Relaxed structures: P4/nmm BiOI(001) on Fm-3m BaO(100)

1 cell of BiOI(001) on 1 of BaO(100), with [010] along [011]; the film is strained by −2.4% and −2.4% in the plane and +5.2% along its normal. The learned potential PET-MAD placed the film on the substrate, for up to three pairs of terminations. DFT then relaxed up to 6 Å on each side of the interface, with the rest of the substrate held and the rest of the film rigid, and the same atoms of each slab alone.

The interface (7 Ba, 4 Bi, 4 I and 11 O atoms), relaxed in r2SCAN+rVV10:
26
Lattice="3.9007 0 0 0 3.9007 0 0 0 50.4" pbc="T T F"
Ba 3.9 3.9 7.169
O 1.946 1.942 7.307
O 3.893 0.004 9.841
Ba 1.953 1.954 9.899
Ba 0 0 12.679
O 1.95 1.95 12.679
O 0 0 15.437
Ba 1.95 1.95 15.437
Ba 0 0 18.195
O 1.95 1.95 18.195
O 3.9 0.001 21.039
Ba 1.949 1.95 20.982
O 1.958 1.969 23.554
Ba 3.898 3.898 23.737
I 1.937 0.07 27.142
Bi 3.887 2.022 29.078
O 3.888 0.07 30.321
O 1.936 2.021 30.322
Bi 1.938 0.071 31.582
I 3.887 2.021 33.492
I 1.938 0.069 36.871
Bi 3.889 2.021 38.779
O 3.887 0.069 40.033
O 1.938 2.018 40.036
Bi 1.935 0.067 41.291
I 3.89 2.019 43.195

The strained slab of P4/nmm BiOI(001) alone (4 Bi, 4 I and 4 O atoms), relaxed in r2SCAN+rVV10:
12
Lattice="3.9007 0 0 0 3.9007 0 0 0 30.24" pbc="T T F"
I 1.936 0.07 7.107
Bi 3.883 2.02 9.01
O 3.886 0.071 10.267
O 1.935 2.021 10.266
Bi 1.936 0.072 11.52
I 3.886 2.022 13.43
I 1.936 0.07 16.809
Bi 3.887 2.022 18.717
O 3.885 0.07 19.971
O 1.936 2.019 19.973
Bi 1.933 0.068 21.228
I 3.888 2.02 23.133
